Relaxed structures: amorphous SiO2/HfO2 with an oxide layer of 75% Lu and 25% Y

Each slab has the added oxide between SiO2 below and HfO2 above. Learned potentials melted, quenched and relaxed it. DFT then relaxed only its middle, for up to 12 steps.

A slab (Hf24Lu6O108Si24Y2), relaxed in r2SCAN:
164
Lattice="10.5 0 0 0 10.5 0 0 0 29" pbc="T T F"
O 8.038 7.598 5.315
O 9.515 9.741 5.338
O 1.297 8.131 5.4
O 1.614 5.299 5.518
O 1.598 0.231 5.565
O 8.597 4.931 5.7
O 2.584 2.646 5.814
O 6.602 9.758 5.794
Si 8.099 9.102 5.945
Si 0.568 9.525 5.898
Si 1.216 6.733 6.241
O 4.185 0.449 6.276
O 0.085 3.268 6.312
Si 1.607 3.85 6.322
Si 8.619 6.443 6.279
Si 2.69 1.112 6.397
O 10.165 6.702 6.68
Si 9.147 3.828 6.776
O 7.977 2.748 6.942
Si 5.559 10.349 6.934
O 0.426 9.484 7.524
O 2.138 6.81 7.576
O 8.351 9.051 7.556
O 6.371 1.012 7.681
O 7.773 6.522 7.652
O 2.039 4.202 7.841
O 2.243 1.185 7.967
O 9.152 0.88 8.142
Si 7.746 1.691 8.137
O 5.19 9.317 8.165
O 9.245 4.48 8.284
Si 9.56 9.828 8.312
Si 2.451 5.575 8.589
Si 8.066 5.465 8.832
O 4.051 5.562 8.834
O 6.657 4.666 8.911
Si 2.172 0.989 9.584
Si 4.644 9.923 9.577
O 7.427 2.185 9.652
Si 5.283 4.956 9.736
O 9.472 9.003 9.732
O 5.094 0.942 9.798
O 3.036 10.088 9.766
O 1.7 5.902 9.98
O 0.647 0.596 10.118
O 8.566 5.863 10.312
Si 5.99 2.093 10.429
O 5.101 3.439 10.353
O 2.504 2.247 10.54
O 5.281 9.007 10.744
O 5.407 5.989 10.93
Si 1.848 6.832 11.309
Si 9.656 8.631 11.29
O 0.554 7.792 11.503
O 3.108 7.812 11.481
Si 0.282 0.711 11.713
O 6.319 1.609 11.933
Si 8.579 5.988 11.937
Si 4.398 8.61 12.023
O 9.614 10.099 12.026
O 8.596 7.651 12.075
Lu 2.002 3.477 12.187
O 0.101 2.226 12.265
O 2.01 5.706 12.454
O 1.5 0.059 12.563
O 7.415 5.226 12.743
O 9.857 5.297 12.693
O 4 9.999 12.796
Lu 5.407 5.633 12.936
O 4.107 3.908 12.954
O 5.206 7.767 13.129
Si 6.687 1.229 13.441
Si 2.75 0.191 13.523
O 2.98 1.826 13.73
O 8.189 1.682 13.784
Lu 9.449 3.358 13.897
Si 4.239 2.842 14.14
O 6.695 10.248 14.064
O 5.623 2.095 14.339
Y 0.763 6.078 14.252
O 1.032 3.904 14.407
Lu 6.28 8.362 14.909
O 2.506 10.162 15.001
O 0.708 8.091 15.118
O 5.914 6.06 15.212
O 2.941 6.595 15.165
Lu 8.643 0.322 15.5
O 3.794 3.536 15.509
O 8.218 3.779 15.687
O 10.101 1.972 15.76
O 8.221 8.75 15.767
O 9.273 6.224 15.904
Hf 2.568 8.401 15.946
Y 1.703 2.654 16.16
O 4.673 8.832 16.229
Hf 7.461 5.406 16.438
Hf 4.013 5.421 16.462
Hf 9.887 8.026 16.701
O 7.688 1.257 17.155
O 10.024 10.048 17.238
Hf 9.079 2.83 17.415
O 2.531 4.528 17.393
O 5.613 4.609 17.357
O 1.437 8.085 17.544
O 6.752 7.276 17.68
O 2.21 0.86 17.776
O 0.458 3.293 17.919
O 3.817 6.974 17.935
Hf 5.225 8.661 18.145
O 7.932 4.33 18.238
O 5.462 0.187 18.332
O 9.48 7.322 18.571
Hf 0.526 0.399 18.777
Hf 7.376 0.594 19.066
O 9.275 1.421 19.075
O 4.021 3.135 19.231
Hf 2.059 3.88 19.233
Hf 5.949 3.989 19.179
Hf 2.317 7.632 19.299
Lu 3.646 0.877 19.419
Hf 7.792 7.222 19.408
O 3.774 9.066 19.456
O 6.95 9.075 19.656
O 1.592 5.763 19.834
O 1.489 2.037 19.928
O 6.54 2.182 19.856
O 6.389 5.779 19.93
O 1.125 9.29 19.855
O 2.626 0.464 21.509
O 7.877 0.463 21.514
O 2.624 3.963 21.511
O 7.876 3.963 21.515
O 2.627 7.463 21.508
O 7.878 7.462 21.514
O 0.098 0.463 21.702
O 5.349 0.464 21.706
O 0.096 3.964 21.706
O 5.346 3.961 21.705
O 0.098 7.464 21.705
O 5.351 7.462 21.705
Hf 1.212 2.215 21.993
Hf 6.464 2.213 21.998
Hf 1.212 5.715 21.992
Hf 6.463 5.711 21.996
Hf 1.214 9.213 21.99
Hf 6.465 9.213 21.995
Hf 3.877 0.461 23.095
Hf 9.129 0.462 23.097
Hf 3.875 3.961 23.096
Hf 9.127 3.962 23.1
Hf 3.877 7.462 23.093
Hf 9.127 7.463 23.098
O 2.581 2.215 23.468
O 5.023 2.212 23.523
O 7.833 2.215 23.473
O 10.275 2.211 23.519
O 2.58 5.718 23.467
O 5.021 5.711 23.518
O 7.831 5.714 23.472
O 10.274 5.713 23.52
O 2.582 9.216 23.465
O 5.023 9.211 23.518
O 7.832 9.216 23.471
O 10.275 9.213 23.518

A slab (Hf24Lu6O108Si24Y2), relaxed in r2SCAN:
164
Lattice="10.5 0 0 0 10.5 0 0 0 29" pbc="T T F"
O 3.55 8.438 5.113
O 6.117 7.909 5.174
O 8.722 7.001 5.345
O 0.806 8.001 5.307
O 2.307 5.9 5.554
Si 2.321 7.546 5.735
O 5.354 0.035 5.772
O 6.654 5.325 5.815
Si 4.986 8.916 5.799
Si 7.18 6.887 5.905
O 6.625 2.439 6.177
Si 10.06 7.42 6.211
O 7.717 10.283 6.641
Si 6.469 0.862 6.697
O 0.992 3.598 6.748
Si 6.401 3.985 6.758
Si 1.484 5.181 6.802
O 0.138 6.085 6.972
O 4.889 4.062 7.327
O 2.421 7.739 7.35
O 9.618 8.591 7.263
O 7.299 7.582 7.391
O 4.834 8.659 7.406
Si 8.091 9.01 7.628
O 7.447 4.266 7.957
O 2.571 5.163 8.028
Si 1.266 2.675 8.083
O 0.709 1.144 8.195
Si 3.432 8.661 8.2
O 2.777 10.134 8.193
O 6.251 1.048 8.322
O 2.889 2.609 8.274
Si 3.678 4.028 8.394
O 7.735 9.447 9.133
Si 1.541 0.072 9.15
O 0.606 3.694 9.238
Si 7.611 4.899 9.413
Si 6.811 0.253 9.64
O 9.085 5.495 9.57
O 0.888 9.137 9.634
O 3.243 7.974 9.671
O 4.334 4.332 9.841
O 6.475 6.095 9.784
O 0.978 6.401 9.968
Si 0.1 4.999 10.113
Si 1.698 7.824 10.282
O 1.986 0.91 10.465
O 7.729 1.21 10.517
O 6.94 3.927 10.559
O 5.773 9.97 10.604
Si 5.58 4.91 10.708
Y 7.461 7.815 11.232
O 10.123 1.243 11.332
O 10.345 4.573 11.603
Si 8.694 0.642 11.728
Si 1.156 1.227 11.837
O 8.58 9.546 11.789
O 1.772 8.036 11.885
O 3.666 9.854 12.018
O 5.243 5.418 12.129
Si 5.245 9.682 12.17
O 5.775 8.198 12.518
O 1.541 2.458 12.746
Si 2.398 9.226 12.815
O 8.103 6.617 12.852
O 1.292 10.447 12.903
O 5.842 0.252 13.227
O 8.241 1.316 13.155
Lu 9.031 4.753 13.167
Lu 5.91 6.08 14.04
Si 7.194 0.475 14.136
O 7.13 4.243 14.133
O 2.856 8.828 14.265
O 10.288 5.87 14.512
Lu 8.878 7.837 14.748
O 7.854 9.653 14.672
Lu 1.48 1.904 14.777
O 4.061 5.386 15.093
O 9.526 3.588 15.298
O 3.417 1.507 15.403
O 6.82 1.489 15.373
O 7.183 6.98 15.547
Si 0.149 4.781 15.646
Hf 7.537 3.261 15.782
O 1.529 3.879 15.768
Y 3.21 9.747 16.121
O 1.124 0.432 16.297
Lu 3.944 3.366 16.316
Si 3.542 6.353 16.291
O 2.127 7.134 16.265
O 4.576 7.6 16.472
O 6.028 4.242 16.587
O 9.86 8.213 16.55
O 0.002 5.452 17.124
Lu 6.524 7.603 17.445
O 3.359 5.176 17.536
Hf 0.797 7.635 17.663
O 4.675 9.979 17.903
O 7.639 2.537 18.015
O 2.463 2.53 18.053
O 5.056 2.484 18.11
O 10.408 2.58 18.096
O 7.777 5.836 18.141
Hf 1.068 0.906 18.197
O 1.987 9.375 18.178
O 7.353 9.578 18.15
Hf 1.16 4.251 18.388
Hf 6.213 0.798 18.511
Hf 6.25 4.475 18.621
O 5.334 6.333 18.79
O 1.558 6.194 18.982
O 9.956 7.835 19.311
O 9.972 0.459 19.358
Hf 8.96 2.528 19.559
Hf 3.537 5.909 19.645
Hf 3.534 9.671 19.601
Hf 3.738 2.496 19.72
O 10.067 4.365 19.724
Hf 8.931 6.081 19.707
Hf 8.662 9.403 19.66
O 2.288 0.774 20.032
O 4.801 4.194 20.011
O 4.902 0.759 20.054
O 7.561 0.823 20.112
O 2.32 4.092 20.134
O 3.146 7.818 20.133
O 7.593 4.169 20.159
O 7.587 7.7 20.209
O 3.51 2.495 21.807
O 8.759 2.492 21.805
O 3.511 5.984 21.805
O 8.759 5.989 21.805
O 3.513 9.484 21.801
O 8.765 9.486 21.804
O 0.98 2.487 21.996
O 6.23 2.489 21.999
O 0.981 5.986 21.996
O 6.231 5.987 22.001
O 0.985 9.487 22.003
O 6.236 9.485 21.993
Hf 2.097 0.739 22.286
Hf 7.348 0.739 22.281
Hf 2.1 4.238 22.287
Hf 7.349 4.238 22.287
Hf 2.1 7.736 22.283
Hf 7.352 7.736 22.287
Hf 4.762 2.487 23.392
Hf 10.011 2.487 23.39
Hf 4.762 5.985 23.393
Hf 10.013 5.987 23.39
Hf 4.765 9.485 23.385
Hf 10.012 9.486 23.392
O 0.656 0.739 23.814
O 3.465 0.74 23.756
O 5.907 0.734 23.806
O 8.713 0.741 23.758
O 0.66 4.235 23.813
O 3.466 4.244 23.766
O 5.911 4.234 23.817
O 8.717 4.244 23.763
O 0.662 7.735 23.813
O 3.469 7.738 23.755
O 5.912 7.739 23.813
O 8.719 7.739 23.762

A slab (Hf24Lu6O108Si24Y2), relaxed in r2SCAN:
164
Lattice="10.5 0 0 0 10.5 0 0 0 29" pbc="T T F"
O 10.174 3.996 5.237
O 0.719 6.55 5.304
O 10.313 9.225 5.397
O 7.575 3.194 5.538
O 9.475 1.37 5.628
O 2.319 4.42 5.615
O 6.128 1.006 5.714
Si 9.132 2.937 5.945
O 4.923 3.544 5.889
Si 0.816 5 5.869
Si 0.765 8.012 6.008
O 2.261 8.677 6.068
Si 6.217 2.586 6.216
O 4.152 6.164 6.157
Si 10.264 0.127 6.281
O 5.412 8.695 6.291
Si 3.755 4.588 6.388
O 3.888 0.28 6.468
O 1.303 0.606 6.497
Si 5.433 10.312 6.609
Si 2.505 10.096 6.87
Si 4.936 7.294 7.034
O 9.269 3.171 7.549
O 0.504 5.069 7.467
O 6.242 6.45 7.481
O 0.287 7.834 7.552
O 9.679 10.195 7.744
O 6.409 2.52 7.841
O 8.171 8.088 7.902
O 3.454 4.271 7.951
O 6.099 10.469 8.092
Si 9.75 4.507 8.334
O 4.032 7.667 8.338
Si 9.619 8.668 8.302
O 8.523 5.543 8.46
Si 7.463 6.754 8.474
O 2.544 9.824 8.462
Si 6.594 1.3 8.902
Si 3.086 8.565 9.333
O 8.021 0.775 9.52
Si 3.57 4.593 9.554
O 10.137 4.08 9.806
O 9.602 9.041 9.897
O 4.613 5.775 10.003
O 6.983 6.845 10.009
O 1.883 7.646 9.974
O 2.167 5.113 10.152
O 5.809 1.587 10.254
O 4.04 3.326 10.431
O 6.578 4.153 10.435
O 3.896 9.237 10.539
Si 8.932 10.412 10.555
Si 6.08 5.699 10.703
Si 5.537 2.982 10.977
Si 1.788 6.421 11.049
O 10.039 0.987 11.063
Si -0.001 4.225 11.345
O 0.303 5.813 11.657
O 1.054 3.05 11.778
O 8.16 9.871 11.894
Si 3.644 9.721 12.072
O 9.278 3.423 12.225
Si 10.345 2.027 12.261
O 6.097 5.864 12.292
O 4.224 0.708 12.385
O 2.462 6.785 12.437
O 2.094 9.743 12.522
O 5.757 2.966 12.58
O 4.571 8.71 12.946
O 3.326 4.106 13.312
Si 8.479 9.477 13.448
Lu 7.452 4.389 13.501
O 10.488 1.281 13.633
Y 4.432 6.59 13.555
O 10.009 8.928 13.614
Hf 4.15 2.142 13.731
O 9.017 5.804 14.039
O 7.438 8.353 14.041
Lu 0.468 6.896 14.082
Hf 1.168 10.173 14.238
O 8.002 0.239 14.38
O 2.606 1.089 14.63
Lu 5.697 9.557 14.602
Si 2.599 4.385 14.735
O 5.397 1.268 14.999
O 6.254 5.555 14.988
O 2.583 5.991 15.005
O 1.152 3.829 15.118
O 1.865 8.462 15.091
O 7.299 3.184 15.26
O 4.721 7.854 15.42
Lu 7.984 6.814 15.505
O 3.671 3.488 15.628
Hf 7.318 1.329 15.933
O 10.082 7.401 15.98
O 0.491 0.316 16.241
Lu 1.724 2.129 16.267
Hf 3.057 7.521 16.436
Y 5.593 4.105 16.531
O 6.371 10.046 16.614
O 4.062 5.838 17.382
O 8.62 1.58 17.523
O 3.378 1.902 17.65
O 8.623 6.053 17.59
O 3.498 9.163 17.634
O 6.204 2.169 17.682
O 8.754 9.096 17.815
Lu 4.869 0.361 17.859
Hf 10.118 7.541 17.921
Hf 10.116 0.323 18.031
O 1.642 7.264 18.038
O 0.842 1.924 18.49
O 6.16 4.66 18.678
O 0.567 9.317 18.957
Hf 4.521 5.693 19.229
Hf 7.547 1.935 19.254
Hf 7.795 5.609 19.322
O 6.35 7.233 19.29
Hf 2.453 8.857 19.308
O 6.32 0.142 19.431
Hf 2.566 2.158 19.393
Hf 7.435 8.961 19.382
O 3.342 0.299 19.804
O 8.847 0.398 19.835
O 8.515 3.728 19.79
O 3.596 3.897 19.808
O 8.956 7.347 19.842
O 3.635 7.355 19.927
O 2.312 2.074 21.5
O 7.563 2.076 21.505
O 2.304 5.56 21.503
O 7.554 5.561 21.505
O 2.311 9.064 21.502
O 7.563 9.064 21.503
O 4.837 2.07 21.698
O 10.086 2.066 21.695
O 4.83 5.569 21.704
O 10.08 5.563 21.7
O 4.833 9.065 21.699
O 10.087 9.061 21.692
Hf 3.722 0.319 21.987
Hf 8.973 0.313 21.985
Hf 3.716 3.817 21.99
Hf 8.963 3.813 21.991
Hf 3.716 7.316 21.99
Hf 8.968 7.312 21.988
Hf 1.054 2.065 23.083
Hf 6.305 2.069 23.087
Hf 1.049 5.561 23.087
Hf 6.3 5.566 23.091
Hf 1.053 9.061 23.083
Hf 6.303 9.066 23.085
O 2.345 0.317 23.451
O 5.156 0.317 23.513
O 7.596 0.318 23.452
O 10.406 0.311 23.51
O 2.34 3.815 23.461
O 5.149 3.817 23.519
O 7.59 3.817 23.466
O 10.399 3.812 23.517
O 2.341 7.314 23.458
O 5.152 7.32 23.52
O 7.593 7.314 23.456
O 10.402 7.314 23.515

A slab (Hf24Lu6O108Si24Y2), relaxed in r2SCAN:
164
Lattice="10.5 0 0 0 10.5 0 0 0 29" pbc="T T F"
O 3.506 0.895 5.113
O 6.03 0.002 5.24
O 8.492 1.073 5.341
O 0.724 1.404 5.264
O 3.828 8.836 5.552
Si 4.524 10.298 5.777
Si 2.151 1.126 5.996
Si 9.848 1.529 6.121
O 1.508 7.546 6.114
Si 7.138 0.727 6.186
O 4.62 3.964 6.226
O 7.426 4.479 6.17
O 1.972 4.996 6.322
O 9.909 5.659 6.404
O 9.697 3.078 6.527
Si 2.565 8.672 6.597
O 1.912 10.171 6.718
O 6.497 2.115 6.757
Si 6.124 3.7 6.828
Si 0.924 6.165 6.788
O 2.488 2.455 6.892
Si 3.104 3.962 6.893
Si 8.919 4.444 6.875
O 4.598 0.019 7.414
O 9.974 0.565 7.434
O 7.571 10.186 7.37
O 3.237 8.404 8.071
Si 8.942 10.105 8.252
O 6.092 4.233 8.372
O 3.309 4.565 8.358
O 0.801 6.593 8.357
O 8.658 4.427 8.494
O 9.435 8.549 8.486
Si 4.135 9.627 8.699
Si 4.605 4.744 9.323
Si 0.074 7.709 9.32
Si 7.495 4.073 9.526
O 4.994 6.257 9.568
O 5.325 8.925 9.564
O 8.678 0.206 9.689
O 3.147 10.432 9.709
O 7.493 2.493 9.757
O 1.171 8.7 9.983
O 10.036 2.526 10.386
Si 8.678 1.619 10.47
O 4.53 3.721 10.527
O 9.82 6.917 10.517
Si 5.079 7.594 10.531
O 7.212 5.011 10.726
Si 1.954 9.927 10.734
O 0.791 0.498 10.978
O 3.523 7.74 11.029
O 2.307 2.501 11.067
Si 0.756 2.061 11.425
Si 3.849 2.622 11.575
O 6.163 7.582 11.692
O 8.249 1.164 11.931
O 5.015 1.556 11.88
Si 10.066 7.262 12.09
O 3.225 5.561 12.246
O 2.58 9.774 12.222
O 1.156 7.096 12.348
Si 2.754 7.09 12.305
O 9.632 8.809 12.338
Lu 6.556 10.239 12.459
Lu 7.161 5.673 12.731
O 0.221 2.461 12.874
O 3.658 3.23 13.106
O 9.267 6.3 13.124
O 7.653 3.684 13.381
Si 3.735 4.802 13.588
O 3.264 7.793 13.693
Si 3.311 9.482 13.668
O 4.853 9.916 13.667
Hf 8.883 2.13 13.837
O 5.337 5.003 13.765
Lu 5.734 2.688 13.914
Si 9.235 9.255 13.879
O 7.639 9.065 13.976
O 7.058 1.065 14.096
O 9.738 0.241 14.314
O 2.877 5.165 14.859
O 10.215 8.421 14.864
O 2.475 9.991 14.904
Lu 10.258 6.384 15.313
O 4.99 1.825 15.633
O 9.025 2.595 15.721
Y 6.079 10.094 15.723
Lu 3.449 6.882 15.989
O 5.16 8.106 15.96
Y 0.681 10.221 15.991
O 8.718 6.759 16.486
O 1.378 7.02 16.536
O 2.862 0.969 17.61
O 0.042 1.185 17.588
O 6.871 1.488 17.613
Hf 4.766 1.907 17.576
O 7.248 9.309 17.643
Hf 8.642 2.588 17.668
O 7.314 4.075 17.694
O 5.016 10.314 17.698
O 10.385 9.116 17.821
O 3.352 3.448 17.906
O 0.007 3.785 17.904
O 4.234 6.109 17.934
O 3.131 8.599 18.04
Hf 8.573 7.872 18.097
Lu 5.314 8.03 18.08
Hf 1.577 2.382 18.311
Hf 1.375 7.744 18.464
O 7.005 6.834 18.89
O 10.001 6.751 18.995
Hf 6.75 0.16 19.272
Hf 3.477 4.886 19.311
Hf 3.416 10.293 19.337
O 8.634 1.228 19.37
Hf 6.983 4.945 19.39
Hf 10.259 0.008 19.464
Hf 0.067 4.971 19.527
O 1.872 6.132 19.473
O 4.981 1.285 19.602
O 1.557 1.086 19.776
O 1.72 3.725 19.925
O 5.244 4.11 19.897
O 8.734 4.062 19.929
O 5.195 9.16 19.94
O 8.687 9.156 19.902
O 1.559 9.114 19.956
O 3.425 5.075 21.578
O 6.929 5.074 21.573
O 10.44 5.074 21.578
O 3.434 10.323 21.585
O 6.937 10.324 21.587
O 10.438 10.325 21.581
O 3.437 2.547 21.778
O 6.941 2.549 21.775
O 10.439 2.547 21.78
O 3.432 7.798 21.779
O 6.934 7.798 21.77
O 10.433 7.799 21.773
Hf 1.687 3.665 22.066
Hf 5.187 3.664 22.059
Hf 8.69 3.662 22.062
Hf 1.683 8.915 22.066
Hf 5.184 8.915 22.069
Hf 8.685 8.915 22.065
Hf 3.438 1.078 23.169
Hf 6.939 1.081 23.169
Hf 10.439 1.076 23.169
Hf 3.43 6.326 23.163
Hf 6.932 6.328 23.158
Hf 10.433 6.329 23.163
O 1.683 5.035 23.54
O 5.18 5.035 23.528
O 8.683 5.037 23.529
O 1.685 10.284 23.541
O 5.187 10.285 23.542
O 8.692 10.285 23.539
O 1.689 2.227 23.596
O 5.19 2.228 23.589
O 8.688 2.228 23.596
O 1.679 7.478 23.593
O 5.185 7.475 23.591
O 8.68 7.477 23.59

A slab (Hf24Lu6O108Si24Y2), relaxed in r2SCAN:
164
Lattice="10.5 0 0 0 10.5 0 0 0 29" pbc="T T F"
O 3.889 1.062 5.435
O 4.682 3.587 5.351
O 5.248 6.187 5.428
O 7.399 4.626 5.463
O 4.439 8.883 5.525
O 2.062 2.992 5.788
Si 5.783 4.693 5.846
O 0.279 1.008 5.868
O 9.86 3.636 6.039
Si 3.622 2.554 6.074
O 8.658 9.953 6.124
O 9.553 6.292 6.197
Si 5.192 7.603 6.223
Si 4.602 10.347 6.232
O 6.201 0.14 6.4
Si 0.587 2.57 6.36
Si 8.778 4.847 6.363
O 6.732 8.081 6.5
O 0.325 8.695 6.635
Si 10.162 10.208 6.665
Si 7.301 9.563 6.903
Si 10.303 7.266 7.289
O 5.727 4.439 7.439
O 4.367 7.405 7.594
O 3.867 2.398 7.694
O 4.069 10.345 7.778
O 8.222 4.952 7.91
O 1.017 6.368 7.905
O 0.714 2.523 7.975
O 10.142 0.188 8.219
O 9.318 7.638 8.533
O 7.586 9.566 8.505
Si 6.739 4.906 8.597
Si 4.22 1.172 8.72
Si 10.347 1.604 8.986
Si 4.479 6.776 9.067
O 3.261 5.735 9.212
O 6.029 6.277 9.193
O 5.796 1.007 9.264
Si 1.65 5.836 9.293
O 9.001 2.36 9.505
O 6.536 3.901 9.823
Si 6.893 10.362 9.778
O 1.171 4.457 9.874
O 3.333 1.04 10.048
Si 9.712 7.133 10.082
O 4.101 7.849 10.225
O 0.761 1.387 10.262
O 0.963 7.085 10.288
O 9.196 5.682 10.467
O 8.156 0.371 10.686
O 6.14 9.345 10.776
Si 8.46 1.939 11.035
Si 2.104 1.107 11.064
Si 6.151 3.64 11.366
O 9.291 8.088 11.364
Si 5.052 8.399 11.459
Lu 0.086 4.551 11.598
O 7.006 2.317 11.663
O 4.555 3.56 11.652
O 9.599 2.663 11.959
O 1.645 10.378 11.991
O 2.277 2.372 12.118
O 5.743 7.099 12.11
Lu 2.069 8.328 12.094
O 6.771 4.723 12.373
O 3.984 8.983 12.466
O 2.337 4.917 12.635
Si 3.285 3.601 12.693
Si 9.237 7.388 12.859
O 10.409 6.278 12.968
Si 6.446 6.096 13.137
Lu 0.49 1.693 13.477
O 7.888 6.744 13.468
O 9.173 0.738 13.672
O 9.428 8.564 13.968
O 1.689 7.938 14.116
O 3.781 3.24 14.203
O 5.614 5.787 14.474
O 0.892 3.461 14.597
Lu 1.414 5.677 14.594
Si 9.034 10.038 14.654
O 1.897 0.72 14.8
O 7.641 9.786 15.412
Hf 1.951 9.361 15.505
Lu 5.312 3.781 15.623
O 3.772 8.969 15.701
O 10.196 9.941 15.826
O 6.218 1.931 15.974
Y 2.298 2.499 16.004
O 3.09 5.668 15.975
O 10.439 6.109 16.136
Y 5.016 7.338 16.123
Lu 8.997 7.734 16.227
O 7.205 6.827 16.55
Hf 6.926 0.473 17.015
O 4.048 3.177 17.331
O 5.373 5.236 17.39
O 8.74 1.34 17.538
O 1.334 8.998 17.483
O 5.692 9.383 17.527
O 1.382 1.281 17.62
O 1.54 3.892 17.698
O 8.614 4.107 17.738
O 8.639 9.259 17.766
Hf 10.432 5.166 17.945
Hf 3.257 5.265 17.944
Hf 10.307 0.07 17.969
Hf 7.164 5.561 18.19
O 3.872 7.242 18.328
O 9.101 6.638 18.457
O 1.498 6.287 18.721
O 6.563 1.684 18.831
Hf 8.45 2.647 19.183
Hf 1.839 8.187 19.216
Hf 5.178 8.58 19.249
Hf 1.468 2.511 19.329
Hf 4.836 2.715 19.284
O 6.667 7.086 19.368
Hf 8.405 8.264 19.434
O 10.222 1.453 19.569
O 3.285 1.649 19.595
O 10.346 4.043 19.739
O 6.872 4.122 19.726
O 10.441 9.173 19.69
O 3.496 4.304 19.752
O 3.368 9.345 19.812
O 6.91 9.563 19.881
O 1.611 2.968 21.438
O 5.11 2.968 21.438
O 8.605 2.969 21.441
O 1.621 8.218 21.435
O 5.122 8.217 21.439
O 8.616 8.22 21.435
O 1.613 0.247 21.628
O 5.115 0.246 21.635
O 8.614 0.25 21.632
O 1.615 5.496 21.632
O 5.117 5.497 21.634
O 8.616 5.497 21.633
Hf 3.365 4.384 21.919
Hf 6.864 4.382 21.922
Hf 10.364 4.384 21.921
Hf 3.364 9.633 21.918
Hf 6.865 9.633 21.921
Hf 10.364 9.635 21.914
Hf 1.611 1.719 23.021
Hf 5.111 1.721 23.024
Hf 8.611 1.72 23.025
Hf 1.618 6.971 23.02
Hf 5.119 6.97 23.025
Hf 8.618 6.97 23.022
O 3.359 0.575 23.444
O 6.863 0.573 23.449
O 10.363 0.572 23.445
O 3.36 3.018 23.396
O 6.854 3.015 23.399
O 10.356 3.015 23.395
O 3.366 5.827 23.444
O 6.869 5.823 23.45
O 10.368 5.824 23.448
O 3.369 8.269 23.396
O 6.87 8.266 23.398
O 10.367 8.266 23.387

A slab (Hf24Lu6O108Si24Y2), relaxed in r2SCAN:
164
Lattice="10.5 0 0 0 10.5 0 0 0 29" pbc="T T F"
O 6.951 3.549 5.129
O 6.337 0.711 5.199
O 4.456 2.57 5.5
O 8.089 6.135 5.455
O 9.718 8.455 5.512
Si 6.037 2.273 5.64
O 7.079 8.586 5.681
O 1.895 8.942 5.663
O 0.237 0.528 5.806
Si 8.378 7.651 6.047
O 2.039 2.406 6.136
Si 7.242 4.876 6.101
Si 0.393 9.435 6.105
Si 6.135 9.835 6.12
O 3.613 6.975 6.191
O 4.548 9.423 6.17
O 5.799 5.492 6.495
Si 3.227 8.515 6.518
O 9.952 2.892 6.627
Si 0.662 1.818 6.712
Si 3.451 2.865 6.755
O 3.433 4.455 7.037
Si 4.321 5.8 7.061
O 6.229 2.314 7.238
O 8.01 4.345 7.446
O 8.595 7.397 7.634
O 6.647 10.227 7.618
O 0.296 9.447 7.718
Si 8.977 3.139 7.91
O 2.76 8.645 8.092
Si 6.831 1.205 8.239
O 3.767 2.085 8.173
O 0.946 1.65 8.323
O 8.358 1.677 8.341
O 4.397 6.359 8.557
Si 1.286 8.733 8.78
O 0.512 7.299 8.956
Si 9.351 7.386 9.089
O 9.839 3.337 9.28
O 6.007 1.68 9.62
Si 4.399 2.223 9.639
Si 0.168 1.976 9.719
O 4.196 3.84 9.934
O 8.948 6.087 9.931
O 8.938 8.759 9.864
Si 4.432 5.472 9.966
O 1.623 9.654 10.065
O 9.786 0.724 10.199
O 3.655 1.039 10.441
O 5.959 5.568 10.54
O 1.068 2.286 11.014
O 3.514 6.298 11.036
Si 9.213 9.909 10.987
Si 2.86 10.229 10.982
O 3.84 8.97 11.232
Si 9.067 5.673 11.525
O 8.537 4.176 11.718
O 7.955 0.06 11.771
Y 7.455 2.285 11.877
Si 6.342 6.082 11.996
Si 3.809 7.569 12.065
O 10.371 6.239 12.239
O 7.821 6.665 12.178
O 10.176 9.381 12.165
O 2.182 0.242 12.351
Si 1.412 1.689 12.501
O 5.425 2.815 12.455
O 5.382 7.314 12.524
O 2.49 2.747 13.046
O 6.249 5.105 13.301
O 2.825 7.67 13.322
Lu 0.616 7.829 13.364
O 0.317 1.471 13.651
Si 5.288 3.802 13.679
Lu 9.058 0.04 13.844
O 7.846 1.83 13.874
O 3.848 4.559 14.081
Si 2.424 3.702 14.347
O 8.617 8.413 14.32
O 1.046 4.485 14.496
Lu 6.958 7.141 14.514
O 0.279 9.702 15.099
O 5.708 3.306 15.181
O 0.378 7.016 15.341
O 5.88 8.884 15.297
Lu 1.494 0.958 15.701
O 2.781 2.862 15.699
Hf 10.173 5.071 15.84
Lu 7.522 2.223 15.893
O 5.485 6.235 15.858
O 8.239 0.066 15.953
O 8.441 6.34 16.043
Y 3.859 7.918 15.969
O 9.101 3.49 16.06
Hf 9.609 8.355 16.093
Hf 4.418 4.531 16.406
O 2.943 5.897 16.393
O 2.805 9.984 16.429
Hf 6.686 9.694 16.905
O 6.335 1.075 17.564
O 0.755 0.886 17.722
O 0.402 4.979 17.703
O 8.108 8.451 17.665
O 5.952 4.583 17.791
Lu 7.006 6.481 17.846
O 5.459 8.197 17.784
O 0.191 8.383 17.93
O 2.825 7.854 18.007
O 3.432 4.237 18.275
Hf 2.226 5.929 18.343
Hf 1.894 9.652 18.264
O 8.594 2.495 19.122
O 8.761 6.404 19.238
Hf 10.185 1.308 19.427
O 8.611 10.371 19.407
Hf 6.916 1.202 19.473
Hf 9.932 4.756 19.517
Hf 9.427 8.477 19.46
Hf 4.943 4.677 19.564
Hf 4.473 8.262 19.555
O 3.315 9.838 19.56
O 3.602 6.319 19.768
O 0.819 6.155 19.942
O 6.079 6.384 19.901
O 5.961 2.911 20.022
O 0.603 3.03 19.968
O 0.564 9.873 19.962
O 6.056 9.879 19.962
O 4.744 1.166 21.624
O 9.995 1.166 21.617
O 4.744 4.666 21.624
O 9.995 4.667 21.618
O 4.745 8.165 21.623
O 9.996 8.165 21.619
O 2.022 1.161 21.819
O 7.27 1.161 21.819
O 2.022 4.661 21.817
O 7.271 4.662 21.819
O 2.024 8.161 21.816
O 7.273 8.16 21.82
Hf 0.91 2.911 22.102
Hf 6.159 2.911 22.108
Hf 0.91 6.411 22.102
Hf 6.159 6.411 22.108
Hf 0.91 9.911 22.103
Hf 6.16 9.91 22.108
Hf 3.495 1.16 23.209
Hf 8.748 1.16 23.203
Hf 3.494 4.66 23.208
Hf 8.746 4.661 23.204
Hf 3.495 8.159 23.207
Hf 8.748 8.159 23.206
O 2.35 2.912 23.63
O 4.791 2.913 23.582
O 7.602 2.911 23.63
O 10.042 2.912 23.574
O 2.349 6.411 23.629
O 4.79 6.414 23.582
O 7.602 6.41 23.632
O 10.043 6.414 23.576
O 2.35 9.91 23.63
O 4.791 9.913 23.58
O 7.602 9.91 23.631
O 10.042 9.915 23.576
